Relaxed structures: SrCoO6At

One point defect at a time was put into SrCoO6At: O interstitial; At interstitial; H interstitial. The perfect cell has 27 atoms. Its lattice was held, and the atoms relaxed.

SrCoO6At (P312), relaxed in r2SCAN:
{"group": "P312", "cell": {"a": 5.151, "c": 5.454}, "sites": [["At", "1f", "2/3", "1/3", 0.5], ["Co", "1d", "1/3", "2/3", 0.5], ["O", "6l", 0.0202, 0.3826, 0.7], ["Sr", "1a", 0, 0, 0]]}

SrCoO6At (P312), relaxed in r2SCAN+rVV10:
{"group": "P312", "cell": {"a": 5.139, "c": 5.41}, "sites": [["At", "1f", "2/3", "1/3", 0.5], ["Co", "1d", "1/3", "2/3", 0.5], ["O", "6l", 0.0207, 0.3834, 0.7018], ["Sr", "1a", 0, 0, 0]]}

A neutral O interstitial in SrCoO6At (P312), 27-atom cell, spin-polarized, relaxed in r2SCAN:
{"group": "R32", "cell": {"a": 8.922, "c": 16.363}, "sites": [["At", "3b", 0, 0, 0.5], ["At", "6c", 0, 0, 0.1628], ["Co", "9e", 0, 0.669, 0.5], ["O", "3a", 0, 0, 0], ["O", "18f", 0.0831, 0.8649, 0.7681], ["O", "18f", 0.0838, 0.8671, 0.4326], ["O", "18f", 0.0978, 0.8634, 0.1038], ["Sr", "9d", 0, 0.3363, 0]]}

A neutral O interstitial in SrCoO6At (P312), 27-atom cell, spin-polarized, relaxed in PBEsol:
{"group": "R32", "cell": {"a": 8.96, "c": 16.148}, "sites": [["At", "3b", 0, 0, 0.5], ["At", "6c", 0, 0, 0.1528], ["Co", "9e", 0, 0.6698, 0.5], ["O", "3a", 0, 0, 0], ["O", "18f", 0.0833, 0.8659, 0.7718], ["O", "18f", 0.086, 0.5652, 0.7688], ["O", "18f", 0.0861, 0.8668, 0.432], ["Sr", "9d", 0, 0.3352, 0]]}

A neutral O interstitial in SrCoO6At (P312), 27-atom cell, spin-polarized, relaxed in r2SCAN+rVV10:
{"group": "R32", "cell": {"a": 8.902, "c": 16.231}, "sites": [["At", "3b", 0, 0, 0.5], ["At", "6c", 0, 0, 0.1626], ["Co", "9e", 0, 0.6691, 0.5], ["O", "3a", 0, 0, 0], ["O", "18f", 0.083, 0.8647, 0.7675], ["O", "18f", 0.0837, 0.867, 0.4321], ["O", "18f", 0.0983, 0.8635, 0.1035], ["Sr", "9d", 0, 0.3367, 0]]}

A neutral At interstitial in SrCoO6At (P312), 27-atom cell, relaxed in r2SCAN:
{"group": "R32", "cell": {"a": 8.922, "c": 16.363}, "sites": [["At", "3a", 0, 0, 0], ["At", "3b", 0, 0, 0.5], ["At", "6c", 0, 0, 0.1987], ["Co", "9e", 0, 0.6677, 0.5], ["O", "18f", 0.0613, 0.855, 0.4282], ["O", "18f", 0.0823, 0.5753, 0.4206], ["O", "18f", 0.1073, 0.8898, 0.1216], ["Sr", "9d", 0, 0.3605, 0]]}

A neutral At interstitial in SrCoO6At (P312), 27-atom cell, relaxed in PBEsol:
{"group": "R32", "cell": {"a": 8.96, "c": 16.148}, "sites": [["At", "3a", 0, 0, 0], ["At", "3b", 0, 0, 0.5], ["At", "6c", 0, 0, 0.2011], ["Co", "9e", 0, 0.6662, 0.5], ["O", "18f", 0.0588, 0.8485, 0.4264], ["O", "18f", 0.0759, 0.5677, 0.4223], ["O", "18f", 0.1049, 0.8875, 0.1207], ["Sr", "9d", 0, 0.3603, 0]]}

A neutral At interstitial in SrCoO6At (P312), 27-atom cell, relaxed in r2SCAN+rVV10:
{"group": "R32", "cell": {"a": 8.902, "c": 16.231}, "sites": [["At", "3a", 0, 0, 0], ["At", "3b", 0, 0, 0.5], ["At", "6c", 0, 0, 0.2006], ["Co", "9e", 0, 0.6677, 0.5], ["O", "18f", 0.0599, 0.8541, 0.4273], ["O", "18f", 0.0796, 0.5741, 0.42], ["O", "18f", 0.1081, 0.8912, 0.1222], ["Sr", "9d", 0, 0.3604, 0]]}

A neutral H interstitial in SrCoO6At (P312), 27-atom cell, spin-polarized, relaxed in r2SCAN:
{"group": "R32", "cell": {"a": 8.922, "c": 16.363}, "sites": [["At", "3b", 0, 0, 0.5], ["At", "6c", 0, 0, 0.1676], ["Co", "9e", 0, 0.6675, 0.5], ["H", "3a", 0, 0, 0], ["O", "18f", 0.084, 0.8656, 0.433], ["O", "18f", 0.0841, 0.8643, 0.766], ["O", "18f", 0.0886, 0.8666, 0.1018], ["Sr", "9d", 0, 0.3341, 0]]}

A neutral H interstitial in SrCoO6At (P312), 27-atom cell, spin-polarized, relaxed in PBEsol:
{"group": "R32", "cell": {"a": 8.96, "c": 16.148}, "sites": [["At", "3b", 0, 0, 0.5], ["At", "6c", 0, 0, 0.1659], ["Co", "9e", 0, 0.6674, 0.5], ["H", "3a", 0, 0, 0], ["O", "18f", 0.0854, 0.8624, 0.7665], ["O", "18f", 0.0859, 0.863, 0.4327], ["O", "18f", 0.0889, 0.862, 0.1002], ["Sr", "9d", 0, 0.3345, 0]]}

A neutral H interstitial in SrCoO6At (P312), 27-atom cell, spin-polarized, relaxed in r2SCAN+rVV10:
{"group": "R32", "cell": {"a": 8.902, "c": 16.231}, "sites": [["At", "3b", 0, 0, 0.5], ["At", "6c", 0, 0, 0.1677], ["Co", "9e", 0, 0.6675, 0.5], ["H", "3a", 0, 0, 0], ["O", "18f", 0.0839, 0.8655, 0.4324], ["O", "18f", 0.0841, 0.8641, 0.7655], ["O", "18f", 0.0889, 0.8667, 0.1014], ["Sr", "9d", 0, 0.3341, 0]]}
